Relaxed structures from a DFT study of an adatom of Cl on free-standing monolayer 1T-SnS2

They can include metastable forms and reference structures, such as a clean host or a free molecule. Learned potentials proposed many of the starting structures, and made any amorphous part.

A slab (ClS72Sn36, charge +2, net moment 1 μB), relaxed in r2SCAN+rVV10:
109
Lattice="21.931 0 0 -10.9655 18.9928 0 0 0 19" pbc="T T F"
S 1.797 1.07 7.145
S 5.481 1.064 7.109
S 9.143 1.073 7.116
S 12.794 1.073 7.12
S 16.455 1.064 7.119
S -0.001 4.184 7.139
S 7.337 4.236 7.128
S 14.598 4.235 7.134
S 3.723 4.259 7.053
S 18.208 4.258 7.059
S -1.833 7.38 7.103
S 1.835 7.38 7.101
S 5.51 7.402 7.126
S 16.422 7.401 7.129
S -3.671 10.547 7.112
S 0.002 10.548 7.092
S 3.674 10.548 7.114
S -5.496 13.708 7.118
S -1.833 13.715 7.093
S 1.838 13.715 7.095
S 5.5 13.71 7.124
S 9.14 13.692 7.143
S 12.792 13.69 7.139
S 10.965 16.805 7.07
S -7.319 16.881 7.115
S -3.659 16.886 7.099
S 0.002 16.892 7.096
S 3.664 16.887 7.106
S 7.322 16.883 7.124
S 20.136 1.072 7.153
S 10.968 4.239 7.152
S 9.15 7.393 7.169
S 12.784 7.392 7.169
S 7.328 10.547 7.154
S 10.966 10.544 7.173
S 14.605 10.545 7.151
Sn 1.962 3.243 8.493
Sn 19.97 3.245 8.499
Sn 10.968 18.839 8.508
Sn 5.528 3.171 8.577
Sn 9.153 3.168 8.612
Sn 12.78 3.168 8.617
Sn 16.406 3.171 8.586
Sn 0.001 6.348 8.567
Sn 7.327 6.342 8.623
Sn 14.606 6.342 8.628
Sn 3.682 6.368 8.574
Sn 18.252 6.369 8.575
Sn -5.49 9.51 8.609
Sn -1.827 9.51 8.56
Sn 1.829 9.509 8.562
Sn 5.492 9.509 8.611
Sn 9.142 9.495 8.649
Sn 12.791 9.496 8.649
Sn 10.967 12.645 8.636
Sn -7.302 12.65 8.615
Sn -3.649 12.666 8.574
Sn 0.001 12.669 8.555
Sn 3.652 12.665 8.578
Sn 7.306 12.65 8.622
Sn -5.471 15.822 8.569
Sn -1.821 15.825 8.558
Sn 1.824 15.825 8.559
Sn 5.475 15.823 8.579
Sn 9.121 15.789 8.595
Sn 12.813 15.789 8.587
Sn -7.296 18.986 8.577
Sn -3.643 18.988 8.567
Sn 0.001 18.989 8.577
Sn 3.647 18.988 8.575
Sn 7.299 18.987 8.589
Sn 10.966 6.337 8.651
S 0.004 2.115 9.956
S 3.655 2.128 10.027
S 18.28 2.13 10.037
S -1.837 5.272 10.026
S 1.84 5.269 10.022
S 5.473 5.272 10.049
S 0.001 8.44 10.037
S -1.818 11.608 10.035
S 1.819 11.608 10.037
S -3.647 14.779 10.04
S 0.001 14.773 10.028
S 3.649 14.779 10.045
S -9.147 17.934 10.037
S -5.482 17.941 10.046
S -1.829 17.931 10.04
S 1.831 17.931 10.044
S 9.154 17.935 10.043
S 7.31 2.099 10.058
S 10.965 2.092 10.073
S 14.622 2.1 10.065
S 9.133 5.265 10.097
S 12.799 5.267 10.099
S 16.46 5.274 10.055
S -3.641 8.449 10.055
S 3.643 8.448 10.054
S 7.298 8.443 10.096
S 10.967 8.443 10.119
S 14.636 8.445 10.097
S -5.463 11.617 10.071
S 5.465 11.615 10.075
S 9.132 11.615 10.105
S 12.804 11.617 10.103
S -7.296 14.78 10.065
S 7.3 14.779 10.072
S 10.969 14.784 10.067
S 5.485 17.941 10.056
Cl 0.024 2.125 11.947

A slab (ClS72Sn36, charge +1), relaxed in r2SCAN+rVV10:
109
Lattice="21.931 0 0 -10.9655 18.9928 0 0 0 19" pbc="T T F"
S 1.887 1.087 7.049
S 5.499 1.057 7.092
S 9.139 1.056 7.097
S 12.778 1.057 7.093
S 16.389 1.088 7.05
S 0 4.21 7.104
S 3.667 4.231 7.09
S 7.315 4.221 7.095
S 10.962 4.221 7.095
S 14.61 4.231 7.091
S 18.278 4.21 7.105
S -1.826 7.379 7.098
S 1.829 7.383 7.097
S 5.486 7.384 7.095
S 9.139 7.38 7.095
S 12.792 7.384 7.094
S 16.449 7.382 7.096
S 7.307 10.535 7.093
S 10.971 10.535 7.091
S -3.655 10.551 7.094
S 0.002 10.551 7.095
S 3.659 10.552 7.1
S 14.619 10.552 7.097
S 9.139 13.647 7.051
S -5.487 13.719 7.1
S -1.826 13.717 7.097
S 1.835 13.72 7.102
S 5.492 13.722 7.109
S 12.787 13.722 7.107
S -7.318 16.884 7.107
S -3.656 16.883 7.1
S 0.004 16.883 7.101
S 3.666 16.885 7.11
S 20.104 1.017 7.151
S 7.345 16.9 7.156
S 10.935 16.898 7.152
Sn 0.137 0.077 8.501
Sn 18.139 0.08 8.503
Sn 9.14 15.666 8.503
Sn 3.702 0.003 8.561
Sn 7.323 0 8.565
Sn 10.954 0 8.567
Sn 14.575 0.004 8.564
Sn -1.826 3.182 8.58
Sn 1.855 3.202 8.559
Sn 5.497 3.172 8.561
Sn 9.139 3.166 8.566
Sn 12.78 3.172 8.562
Sn 16.422 3.203 8.56
Sn -3.655 6.34 8.565
Sn 0.002 6.34 8.565
Sn 3.663 6.34 8.563
Sn 7.313 6.328 8.565
Sn 10.964 6.328 8.565
Sn 14.615 6.34 8.563
Sn -5.479 9.497 8.561
Sn -1.826 9.499 8.561
Sn 1.826 9.497 8.562
Sn 5.478 9.484 8.565
Sn 9.139 9.479 8.562
Sn 12.8 9.484 8.564
Sn 7.292 12.617 8.563
Sn 10.986 12.617 8.562
Sn -7.301 12.654 8.567
Sn -3.651 12.659 8.563
Sn -0.002 12.659 8.564
Sn 3.648 12.655 8.57
Sn -9.121 15.817 8.583
Sn -5.472 15.822 8.568
Sn -1.826 15.823 8.564
Sn 1.819 15.822 8.571
Sn 5.469 15.817 8.586
S 0.018 2.104 10.025
S 3.657 2.11 10.02
S 7.311 2.109 10.032
S 10.966 2.109 10.033
S 14.62 2.111 10.022
S 18.259 2.105 10.026
S -1.827 5.275 10.039
S 1.83 5.282 10.034
S 5.483 5.275 10.031
S 9.139 5.275 10.032
S 12.795 5.276 10.031
S 16.447 5.283 10.034
S -3.652 8.442 10.03
S -0.001 8.442 10.031
S 3.653 8.441 10.033
S 7.311 8.44 10.032
S 10.968 8.44 10.031
S 14.625 8.442 10.032
S -5.479 11.605 10.031
S -1.827 11.605 10.03
S 1.826 11.605 10.033
S 5.479 11.599 10.038
S 9.14 11.603 10.022
S 12.8 11.599 10.035
S -7.309 14.77 10.041
S -3.653 14.768 10.033
S 0 14.768 10.034
S 3.656 14.771 10.044
S 7.326 14.758 10.029
S 10.954 14.757 10.028
S -5.475 17.935 10.036
S -1.827 17.933 10.035
S 1.821 17.935 10.039
S 9.14 17.937 9.957
S -9.133 17.955 10.026
S 5.481 17.956 10.029
Cl 9.154 17.948 11.951

A slab (ClS72Sn36, net moment 1 μB), relaxed in r2SCAN+rVV10:
109
Lattice="21.931 0 0 -10.9655 18.9928 0 0 0 19" pbc="T T F"
S 1.828 1.062 6.997
S 5.482 1.056 6.987
S 9.137 1.056 6.981
S 12.79 1.055 6.979
S 16.431 1.066 6.964
S 20.13 1.054 7.011
S 0.002 4.22 7.006
S 3.653 4.222 6.996
S 7.308 4.222 6.986
S 10.964 4.222 6.98
S 14.62 4.225 6.979
S 18.283 4.22 6.992
S -1.823 7.385 6.994
S 1.829 7.386 6.999
S 5.481 7.388 6.993
S 9.136 7.388 6.986
S 12.793 7.388 6.981
S 16.452 7.386 6.984
S -3.65 10.55 6.987
S 0.004 10.55 6.994
S 3.657 10.552 6.999
S 7.308 10.553 6.995
S 10.966 10.553 6.986
S 14.624 10.551 6.982
S -5.478 13.715 6.985
S -1.823 13.715 6.987
S 1.832 13.714 6.995
S 5.484 13.717 7.005
S 9.133 13.715 6.995
S 12.8 13.721 6.988
S -7.31 16.875 6.988
S -3.652 16.881 6.983
S 0.003 16.88 6.985
S 3.659 16.878 6.991
S 7.326 16.861 7.01
S 10.959 16.887 7.033
Sn 7.311 -0.001 8.449
Sn 10.961 0 8.447
Sn 18.225 0.03 8.41
Sn 9.137 3.166 8.448
Sn 12.79 3.168 8.444
Sn 10.965 6.332 8.448
Sn 14.619 6.336 8.447
Sn -5.481 9.497 8.45
Sn 12.795 9.497 8.448
Sn -7.307 12.661 8.449
Sn -5.479 15.826 8.45
Sn 3.64 18.99 8.449
Sn 0.036 0.013 8.485
Sn -1.825 3.168 8.475
Sn 1.833 3.17 8.472
Sn 5.484 3.166 8.456
Sn 16.444 3.181 8.451
Sn -3.653 6.333 8.456
Sn 0.002 6.332 8.467
Sn 3.658 6.332 8.463
Sn 7.311 6.331 8.454
Sn -1.826 9.497 8.458
Sn 1.829 9.496 8.463
Sn 5.484 9.495 8.463
Sn 9.139 9.497 8.455
Sn -3.653 12.661 8.452
Sn 0.001 12.661 8.458
Sn 3.656 12.66 8.467
Sn 7.31 12.656 8.47
Sn 10.973 12.659 8.453
Sn -9.13 15.823 8.473
Sn -1.827 15.826 8.45
Sn 1.827 15.825 8.456
Sn 5.482 15.825 8.473
Sn 9.145 15.791 8.484
Sn -7.304 18.988 8.455
S 0.004 2.116 9.946
S 3.663 2.11 9.925
S 7.314 2.109 9.916
S 10.966 2.111 9.911
S 14.618 2.112 9.907
S 18.259 2.118 9.916
S -1.831 5.28 9.931
S 1.832 5.28 9.934
S 5.487 5.276 9.923
S 9.141 5.275 9.915
S 12.793 5.276 9.911
S 16.443 5.283 9.918
S -3.656 8.443 9.92
S 0 8.443 9.928
S 3.657 8.441 9.929
S 7.314 8.439 9.923
S 10.969 8.44 9.915
S 14.621 8.442 9.914
S -5.48 11.605 9.916
S -1.827 11.607 9.922
S 1.826 11.607 9.929
S 5.483 11.603 9.933
S 9.143 11.602 9.923
S 12.8 11.602 9.917
S 10.979 14.747 9.936
S -7.299 14.766 9.924
S -3.652 14.772 9.916
S -0.001 14.773 9.921
S 3.651 14.774 9.931
S 7.308 14.767 9.945
S -9.109 17.939 9.936
S -5.474 17.935 9.918
S -1.827 17.938 9.915
S 1.82 17.94 9.917
S 5.468 17.949 9.915
S 9.11 17.954 9.937
Cl 10.085 17.392 12.036

A slab (ClS72Sn36, net moment 1 μB), relaxed in r2SCAN+rVV10:
109
Lattice="21.931 0 0 -10.9655 18.9928 0 0 0 19" pbc="T T F"
S 12.815 1.05 6.513
S 5.451 1.079 6.531
S 9.135 1.057 6.509
S 7.313 4.227 6.526
S 10.974 4.218 6.512
S 14.642 4.212 6.519
S 5.483 7.392 6.54
S 9.14 7.382 6.526
S 12.802 7.378 6.516
S 16.466 7.376 6.523
S 7.305 10.541 6.537
S 10.964 10.536 6.528
S 14.623 10.545 6.516
S -3.653 10.556 6.525
S 0.001 10.554 6.539
S 3.655 10.554 6.542
S -5.498 13.736 6.518
S -1.832 13.722 6.523
S 1.83 13.72 6.533
S 5.489 13.726 6.544
S 9.131 13.682 6.541
S 12.772 13.704 6.527
S -3.681 16.889 6.515
S 0 16.882 6.517
S 3.676 16.88 6.535
S 16.511 1.054 6.551
S -0.001 4.196 6.628
S 3.665 4.24 6.553
S 18.309 4.189 6.559
S -1.813 7.381 6.55
S 1.823 7.385 6.556
S -7.382 16.928 6.578
S 7.351 16.912 6.609
S 20.229 1.017 6.722
S 1.727 1.086 6.708
S 10.918 16.922 6.693
Sn 7.292 0.006 7.974
Sn 10.965 -0.002 7.974
Sn 3.594 0.061 8.009
Sn 1.874 3.156 8.036
Sn 5.494 3.178 8.006
Sn 9.144 3.165 7.978
Sn 12.802 3.161 7.974
Sn 16.457 3.164 8.004
Sn -3.645 6.332 8.005
Sn 0.006 6.336 8.04
Sn 3.666 6.34 8.014
Sn 7.317 6.332 7.998
Sn 10.973 6.325 7.984
Sn 14.629 6.327 7.981
Sn -5.481 9.501 7.985
Sn -1.829 9.505 8.003
Sn 1.829 9.503 8.01
Sn 5.487 9.497 8.007
Sn 9.141 9.486 7.998
Sn 12.798 9.487 7.985
Sn 7.315 12.649 8.004
Sn 10.964 12.637 8.004
Sn -3.668 12.676 7.984
Sn -0.005 12.671 7.998
Sn 3.658 12.668 8.003
Sn 14.608 12.667 7.978
Sn -5.519 15.848 7.991
Sn -1.843 15.836 7.981
Sn 1.829 15.831 7.992
Sn 5.498 15.829 8.022
Sn 9.193 15.788 8.004
Sn 12.707 15.828 7.987
Sn 3.671 18.988 7.991
Sn 18.324 0.016 8.067
Sn 20.108 3.143 8.076
S 10.974 2.106 9.439
S 12.804 5.266 9.445
S 14.629 8.433 9.448
S -5.491 11.616 9.446
S -7.343 14.776 9.44
S -3.674 14.787 9.447
S -1.837 17.945 9.438
S 1.826 17.943 9.448
S -5.5 17.963 9.444
S 3.693 2.136 9.525
S 7.325 2.111 9.451
S 14.624 2.107 9.452
S 18.265 2.12 9.532
S -1.839 5.292 9.5
S 1.848 5.285 9.493
S 5.501 5.283 9.475
S 9.152 5.268 9.452
S 16.451 5.276 9.46
S -3.659 8.45 9.462
S 3.658 8.449 9.477
S 7.318 8.435 9.469
S 10.976 8.426 9.455
S -0.002 8.457 9.483
S -1.838 11.621 9.458
S 1.825 11.618 9.468
S 5.484 11.609 9.471
S 9.14 11.582 9.472
S 12.8 11.587 9.456
S 10.965 14.714 9.519
S -0.01 14.785 9.453
S 3.654 14.777 9.469
S 7.328 14.761 9.471
S 5.476 17.946 9.482
S 0.008 2.395 9.802
S -8.909 17.803 9.753
S 8.905 17.791 9.787
Sn 0 0.002 10.162
Cl -10.953 18.982 12.491

A slab (ClS72Sn36, net moment 1 μB), relaxed in r2SCAN+rVV10:
109
Lattice="21.931 0 0 -10.9655 18.9928 0 0 0 19" pbc="T T F"
S 1.895 1.092 7.045
S 16.382 1.093 7.045
S 9.139 13.637 7.045
S 5.503 1.049 7.095
S 12.775 1.049 7.096
S 20.104 1.006 7.133
S 9.139 1.056 7.105
S 0.012 4.221 7.104
S 3.661 4.238 7.095
S 7.323 4.226 7.102
S 10.955 4.226 7.102
S 14.616 4.239 7.096
S 18.266 4.221 7.105
S -1.826 7.384 7.112
S 1.828 7.378 7.11
S 5.485 7.384 7.105
S 9.139 7.372 7.102
S 12.792 7.384 7.105
S 16.45 7.378 7.11
S 7.298 10.536 7.096
S 10.981 10.536 7.096
S -3.647 10.554 7.114
S -0.006 10.555 7.114
S 3.662 10.554 7.11
S 14.616 10.554 7.11
S -5.482 13.716 7.112
S -1.826 13.707 7.114
S 1.83 13.716 7.112
S 5.489 13.706 7.106
S 12.79 13.705 7.105
S -7.303 16.889 7.104
S -3.66 16.884 7.109
S 0.008 16.884 7.11
S 3.65 16.89 7.105
S 7.356 16.907 7.136
S 10.924 16.905 7.133
Sn 0.137 0.078 8.489
Sn 18.139 0.08 8.49
Sn 9.14 15.665 8.49
Sn 3.701 0.002 8.562
Sn 7.323 0 8.574
Sn 10.955 0 8.575
Sn 14.576 0.003 8.562
Sn -1.826 3.175 8.577
Sn 1.854 3.201 8.562
Sn 5.497 3.172 8.568
Sn 9.139 3.166 8.575
Sn 12.781 3.172 8.569
Sn 16.423 3.202 8.562
Sn -3.654 6.337 8.576
Sn 0.001 6.337 8.576
Sn 3.663 6.339 8.575
Sn 7.313 6.328 8.575
Sn 10.965 6.329 8.575
Sn 14.615 6.34 8.575
Sn -5.479 9.496 8.579
Sn -1.826 9.498 8.583
Sn 1.827 9.496 8.579
Sn 5.479 9.484 8.575
Sn 9.139 9.479 8.57
Sn 12.799 9.484 8.575
Sn 7.292 12.619 8.563
Sn 10.986 12.619 8.563
Sn -7.303 12.657 8.577
Sn -3.652 12.659 8.582
Sn -0.001 12.659 8.582
Sn 3.65 12.657 8.576
Sn -9.128 15.821 8.577
Sn -5.475 15.823 8.576
Sn -1.826 15.824 8.579
Sn 1.823 15.823 8.576
Sn 5.475 15.821 8.578
S 0.032 2.095 10.025
S 3.65 2.106 10.025
S 7.319 2.106 10.041
S 10.958 2.106 10.042
S 14.627 2.106 10.025
S 18.245 2.097 10.025
S -1.827 5.279 10.046
S 1.831 5.279 10.043
S 5.485 5.283 10.042
S 9.139 5.274 10.042
S 12.793 5.283 10.042
S 16.446 5.279 10.043
S -3.647 8.435 10.049
S -0.005 8.435 10.048
S 3.662 8.436 10.048
S 7.304 8.434 10.042
S 10.973 8.434 10.043
S 14.616 8.436 10.048
S -5.483 11.614 10.049
S 1.83 11.614 10.048
S 5.481 11.6 10.044
S 9.139 11.612 10.026
S 12.797 11.6 10.044
S 7.34 14.749 10.026
S 10.939 14.749 10.026
S -7.305 14.769 10.047
S -3.662 14.768 10.048
S 0.009 14.768 10.048
S 3.652 14.769 10.047
S -5.476 17.937 10.043
S -1.827 17.944 10.047
S 1.823 17.937 10.043
S 9.139 17.937 9.952
S -9.133 17.971 10.025
S 5.479 17.972 10.026
S -1.826 11.606 10.051
Cl 9.15 17.951 11.955

A slab (ClS72Sn36, charge +1), relaxed in HSE06:
109
Lattice="21.9573 0 0 -10.9787 19.0156 0 0 0 19" pbc="T T F"
S 9.15 13.669 7.048
S 1.885 1.089 7.052
S 5.505 1.06 7.088
S 9.149 1.058 7.091
S 12.793 1.06 7.087
S 16.412 1.09 7.051
S -0.002 4.217 7.107
S 3.67 4.238 7.088
S 7.323 4.228 7.089
S 10.975 4.228 7.089
S 14.628 4.239 7.088
S 18.301 4.217 7.107
S -1.829 7.391 7.104
S 1.829 7.394 7.099
S 5.491 7.394 7.091
S 9.149 7.39 7.088
S 12.808 7.394 7.091
S 16.47 7.394 7.099
S 7.314 10.549 7.086
S 10.985 10.549 7.086
S -3.658 10.565 7.101
S 0 10.565 7.101
S 3.66 10.566 7.098
S 14.639 10.566 7.098
S -5.492 13.736 7.102
S -1.829 13.733 7.101
S 1.834 13.736 7.102
S 5.497 13.741 7.104
S 12.803 13.74 7.105
S -7.327 16.906 7.106
S -3.66 16.903 7.099
S 0.002 16.903 7.098
S 3.67 16.906 7.105
S 20.128 1.014 7.167
S 7.359 16.927 7.167
S 10.942 16.925 7.166
Sn 3.708 0.005 8.543
Sn 7.332 0.001 8.546
Sn 10.966 0.001 8.546
Sn 14.59 0.006 8.543
Sn 0.139 0.08 8.501
Sn 18.158 0.083 8.499
Sn 1.859 3.209 8.544
Sn 5.504 3.178 8.542
Sn 9.149 3.172 8.545
Sn 12.794 3.178 8.542
Sn 16.44 3.21 8.544
Sn 3.667 6.35 8.546
Sn 7.322 6.338 8.544
Sn 10.977 6.338 8.545
Sn 14.632 6.35 8.547
Sn -5.486 9.51 8.55
Sn 1.828 9.51 8.549
Sn 5.484 9.497 8.545
Sn 9.149 9.491 8.54
Sn 12.815 9.496 8.545
Sn 7.3 12.633 8.54
Sn 10.999 12.632 8.541
Sn 9.151 15.684 8.497
Sn -1.829 15.844 8.549
Sn -1.829 3.188 8.569
Sn 0.002 6.35 8.553
Sn -3.66 6.35 8.553
Sn -1.829 9.512 8.554
Sn -7.31 12.671 8.551
Sn -3.655 12.676 8.553
Sn -0.002 12.676 8.553
Sn 3.652 12.671 8.551
Sn -9.132 15.838 8.567
Sn -5.479 15.842 8.552
Sn 1.821 15.843 8.551
Sn 5.475 15.838 8.567
S 0.022 2.114 9.999
S 3.664 2.115 9.987
S 7.32 2.113 9.996
S 10.978 2.113 9.996
S 14.635 2.115 9.987
S 18.276 2.114 9.999
S -1.829 5.284 10.011
S 1.834 5.291 10.003
S 5.491 5.283 9.995
S 9.149 5.283 9.995
S 12.808 5.283 9.996
S 16.464 5.291 10.004
S -3.658 8.453 10.005
S 0 8.453 10.005
S 3.659 8.453 10.001
S 7.319 8.451 9.994
S 10.979 8.451 9.995
S 14.64 8.453 10.001
S -5.488 11.621 10.004
S -1.829 11.622 10.006
S 1.83 11.622 10.004
S 5.486 11.614 10.001
S 9.149 11.617 9.984
S 12.814 11.614 10.002
S -7.318 14.79 10.01
S -3.658 14.79 10.004
S 0.001 14.79 10.004
S 3.66 14.79 10.009
S 7.331 14.771 9.996
S 10.969 14.77 9.997
S -9.137 17.977 9.998
S -5.48 17.959 10.003
S -1.829 17.958 10.001
S 1.822 17.959 10.002
S 5.479 17.978 9.997
S 9.15 17.96 9.964
Cl 9.163 17.966 11.952

A slab (ClS72Sn36, net moment 1 μB), relaxed in HSE06:
109
Lattice="21.9573 0 0 -10.9787 19.0156 0 0 0 19" pbc="T T F"
S 1.833 1.06 6.949
S 5.49 1.055 6.942
S 9.149 1.056 6.938
S 12.807 1.055 6.937
S 16.456 1.063 6.926
S 3.659 4.226 6.946
S 7.319 4.226 6.941
S 10.978 4.226 6.937
S 14.639 4.228 6.936
S 18.304 4.223 6.945
S -1.826 7.393 6.944
S 1.831 7.394 6.947
S 5.49 7.395 6.944
S 9.149 7.396 6.941
S 12.809 7.396 6.937
S 16.472 7.394 6.939
S -3.655 10.563 6.94
S 0.003 10.563 6.944
S 3.662 10.564 6.947
S 7.319 10.565 6.946
S 10.98 10.565 6.941
S 14.641 10.563 6.938
S -5.485 13.732 6.939
S -1.826 13.731 6.94
S 1.834 13.731 6.945
S 9.147 13.73 6.949
S 12.813 13.737 6.944
S -7.319 16.898 6.944
S -3.657 16.901 6.938
S 0.003 16.9 6.939
S 3.665 16.899 6.946
S 20.147 1.05 6.967
S 0.001 4.224 6.954
S 5.492 13.734 6.954
S 7.334 16.889 6.967
S 10.971 16.907 6.983
Sn 0.034 0.012 8.42
Sn 7.321 -0.002 8.389
Sn 10.976 -0.001 8.388
Sn 18.256 0.024 8.367
Sn -1.827 3.171 8.409
Sn 1.835 3.173 8.404
Sn 5.491 3.169 8.394
Sn 9.149 3.169 8.389
Sn 12.807 3.171 8.386
Sn 16.465 3.181 8.391
Sn -3.657 6.34 8.392
Sn 0.003 6.339 8.399
Sn 3.662 6.339 8.396
Sn 7.32 6.338 8.392
Sn 10.979 6.339 8.389
Sn 14.638 6.342 8.387
Sn -5.487 9.508 8.388
Sn -1.828 9.508 8.393
Sn 1.832 9.507 8.396
Sn 5.491 9.506 8.396
Sn 9.151 9.507 8.394
Sn 12.811 9.508 8.389
Sn -7.315 12.676 8.389
Sn -3.657 12.676 8.39
Sn 0.002 12.676 8.393
Sn 3.66 12.675 8.399
Sn 7.318 12.671 8.404
Sn 10.986 12.674 8.395
Sn -9.142 15.842 8.409
Sn -5.486 15.844 8.39
Sn -1.828 15.845 8.389
Sn 1.83 15.844 8.393
Sn 5.489 15.843 8.409
Sn 9.155 15.811 8.42
Sn -7.312 19.011 8.395
Sn 3.648 19.013 8.391
S 3.666 2.113 9.846
S 7.323 2.111 9.84
S 10.98 2.112 9.837
S 14.637 2.114 9.834
S 18.285 2.119 9.842
S -1.831 5.286 9.85
S 5.493 5.282 9.844
S 9.152 5.281 9.839
S 12.81 5.282 9.837
S 16.466 5.288 9.841
S 7.322 8.449 9.844
S 10.982 8.45 9.84
S -3.659 8.452 9.841
S 0.001 8.452 9.846
S 3.661 8.451 9.846
S 14.64 8.451 9.838
S -5.486 11.619 9.839
S -1.828 11.62 9.842
S 1.83 11.62 9.846
S 9.152 11.615 9.846
S 12.815 11.616 9.842
S -7.309 14.784 9.847
S -3.656 14.788 9.84
S 0 14.789 9.842
S -5.481 17.956 9.842
S -1.829 17.958 9.839
S 1.824 17.959 9.841
S 5.478 17.967 9.842
S 0.006 2.12 9.862
S 1.833 5.285 9.85
S 5.488 11.616 9.85
S 3.656 14.789 9.85
S 7.316 14.781 9.863
S 10.99 14.77 9.857
S -9.126 17.96 9.857
S 9.131 17.969 9.862
Cl 9.98 17.475 12.074

A slab (ClS72Sn36, charge -1), relaxed in r2SCAN+rVV10:
109
Lattice="21.931 0 0 -10.9655 18.9928 0 0 0 19" pbc="T T F"
S 5.513 1.074 6.571
S 9.15 1.061 6.579
S 12.784 1.062 6.579
S 16.42 1.074 6.571
S 0.002 4.182 6.598
S 3.687 4.238 6.571
S 7.326 4.23 6.588
S 10.967 4.225 6.593
S 14.608 4.23 6.589
S 18.247 4.238 6.57
S -1.824 7.384 6.563
S 1.827 7.384 6.564
S 5.494 7.394 6.579
S 9.142 7.386 6.594
S 12.791 7.385 6.594
S 16.439 7.393 6.578
S 7.311 10.541 6.579
S 10.967 10.536 6.589
S 14.623 10.54 6.578
S -3.655 10.552 6.57
S 0.002 10.553 6.566
S 3.658 10.552 6.57
S -5.483 13.721 6.563
S -1.826 13.718 6.566
S 1.829 13.718 6.566
S 5.486 13.721 6.564
S 9.14 13.684 6.571
S 12.793 13.683 6.57
S -7.344 16.904 6.599
S -3.657 16.883 6.564
S 0.001 16.885 6.57
S 3.66 16.883 6.564
S 7.347 16.904 6.599
S 1.806 1.044 6.705
S 20.128 1.043 6.705
S 10.967 16.91 6.705
Sn 7.302 0.009 8.029
Sn 10.967 0.002 8.041
Sn 14.631 0.009 8.029
Sn 3.614 0.063 8.011
Sn 18.318 0.063 8.01
Sn 1.862 3.101 8.01
Sn 20.072 3.1 8.009
Sn 5.49 3.17 8.049
Sn 16.444 3.17 8.049
Sn 0.001 6.299 8.027
Sn 3.659 6.321 8.029
Sn 18.275 6.32 8.028
Sn -5.482 9.497 8.04
Sn -1.825 9.488 8.029
Sn 1.828 9.488 8.03
Sn 5.485 9.497 8.041
Sn -3.661 12.669 8.03
Sn 0.002 12.663 8.031
Sn 3.664 12.669 8.03
Sn 7.323 12.667 8.029
Sn 10.967 12.656 8.049
Sn 14.611 12.666 8.028
Sn -5.509 15.844 8.027
Sn -1.835 15.832 8.03
Sn 1.838 15.832 8.03
Sn 5.512 15.844 8.027
Sn 9.214 15.833 8.01
Sn 12.721 15.832 8.009
Sn 9.14 3.167 8.056
Sn 12.794 3.166 8.056
Sn 7.312 6.333 8.057
Sn 10.967 6.332 8.063
Sn 14.622 6.333 8.056
Sn 9.139 9.497 8.057
Sn 12.795 9.496 8.056
S 3.698 2.136 9.547
S 7.324 2.114 9.515
S 10.967 2.108 9.519
S 14.61 2.114 9.515
S 18.235 2.136 9.547
S -1.837 5.256 9.477
S 1.839 5.257 9.478
S 5.492 5.286 9.515
S 9.142 5.278 9.525
S 12.792 5.278 9.525
S 16.442 5.286 9.514
S -3.65 8.439 9.497
S 0.001 8.43 9.491
S 3.653 8.439 9.497
S 7.309 8.444 9.519
S 10.967 8.439 9.526
S 14.625 8.444 9.518
S -5.482 11.612 9.497
S -1.827 11.607 9.492
S 1.83 11.607 9.492
S 5.486 11.613 9.497
S 9.136 11.596 9.515
S 12.799 11.596 9.514
S 10.967 14.725 9.547
S -7.332 14.774 9.478
S -3.664 14.779 9.491
S 0.001 14.775 9.492
S 3.667 14.779 9.491
S 7.334 14.775 9.478
S -1.831 17.937 9.498
S 1.834 17.937 9.498
S -5.494 17.958 9.478
S 5.497 17.957 9.478
S 0 2.394 9.774
S -8.893 17.797 9.774
S 8.897 17.799 9.774
Sn 0.003 0.003 10.083
Cl 0.005 0.005 12.437
